Relaxed point defects in NbN (P63/mmc)

Each is one defect in a periodic cell, named by the atoms that it adds and removes. Nearby atoms may have rearranged, and its site needn't be the most stable one. Unless it was free, the lattice is the bulk crystal's, which may come from another functional.

One interstitial N atom (N37Nb36), relaxed in r2SCAN with the lattice free:
73
Lattice="8.9497 0.0165 0.0246 4.4605 -7.759 0.0246 -0.0308 0.0177 -11.1822" pbc="T T T"
N 2.938 0.01 -11.157
N 5.917 -5.168 -11.137
N 8.893 -5.16 -11.132
N 10.402 -2.574 -11.132
Nb 4.312 -6.102 -9.847
Nb 2.945 -3.452 -9.758
Nb 5.923 -3.311 -9.847
Nb 1.458 -0.882 -9.762
Nb 7.419 -0.851 -9.759
Nb 4.423 -0.837 -9.759
Nb 7.405 -6.027 -9.73
Nb 10.369 -6.022 -9.735
Nb 8.926 -3.433 -9.737
N 4.452 -2.565 -8.371
N 5.934 0.006 -8.352
N 5.606 -5.75 -8.348
N 8.941 -5.157 -8.325
N 11.88 -5.183 -8.347
N 6.265 -4.607 -8.348
N 10.426 -2.587 -8.345
N 7.469 -2.523 -8.348
N 8.892 -0.058 -8.348
N 2.959 -0.033 -8.35
Nb 4.466 -4.33 -6.967
Nb 2.988 -1.761 -6.962
Nb 5.952 -1.716 -6.96
Nb 8.926 -6.905 -6.939
Nb 11.895 -6.908 -6.935
Nb 10.452 -4.318 -6.937
Nb 8.941 -1.73 -6.938
Nb 5.948 -7.046 -6.849
Nb 7.559 -4.255 -6.849
N 2.978 -5.197 -5.564
N 5.954 -5.189 -5.56
N 1.491 -2.612 -5.556
N 4.472 -2.608 -5.564
N 5.958 -0.008 -5.564
N 8.972 -5.192 -5.516
N 7.45 -2.561 -5.522
N 3.005 -0.043 -5.541
N 8.915 -0.023 -5.522
Nb 4.461 -6.053 -4.16
Nb 2.975 -3.469 -4.17
Nb 5.955 -3.464 -4.16
Nb 1.487 -0.888 -4.157
Nb 4.471 -0.879 -4.162
Nb 7.445 -6.05 -4.14
Nb 10.429 -6.043 -4.138
Nb 8.946 -3.455 -4.132
Nb 7.445 -0.866 -4.147
N 5.951 -5.187 -2.757
N 4.463 -2.602 -2.773
N 7.446 -2.598 -2.757
N 2.978 -0.014 -2.766
N 5.953 -0.005 -2.767
N 8.945 -0.001 -2.757
N 8.934 -5.183 -2.742
N 11.918 -5.175 -2.748
N 10.438 -2.594 -2.747
Nb 5.946 -6.91 -1.355
Nb 11.905 -6.903 -1.357
Nb 4.457 -4.325 -1.375
Nb 7.441 -4.322 -1.355
Nb 10.422 -4.315 -1.352
Nb 2.97 -1.737 -1.377
Nb 5.954 -1.727 -1.382
Nb 8.946 -1.733 -1.367
Nb 8.927 -6.905 -1.345
N 11.879 -5.166 0.027
N 4.436 -2.573 0.002
N 7.476 -2.576 0.008
N 5.95 -0.003 0.017
N 8.941 -0.038 0.008
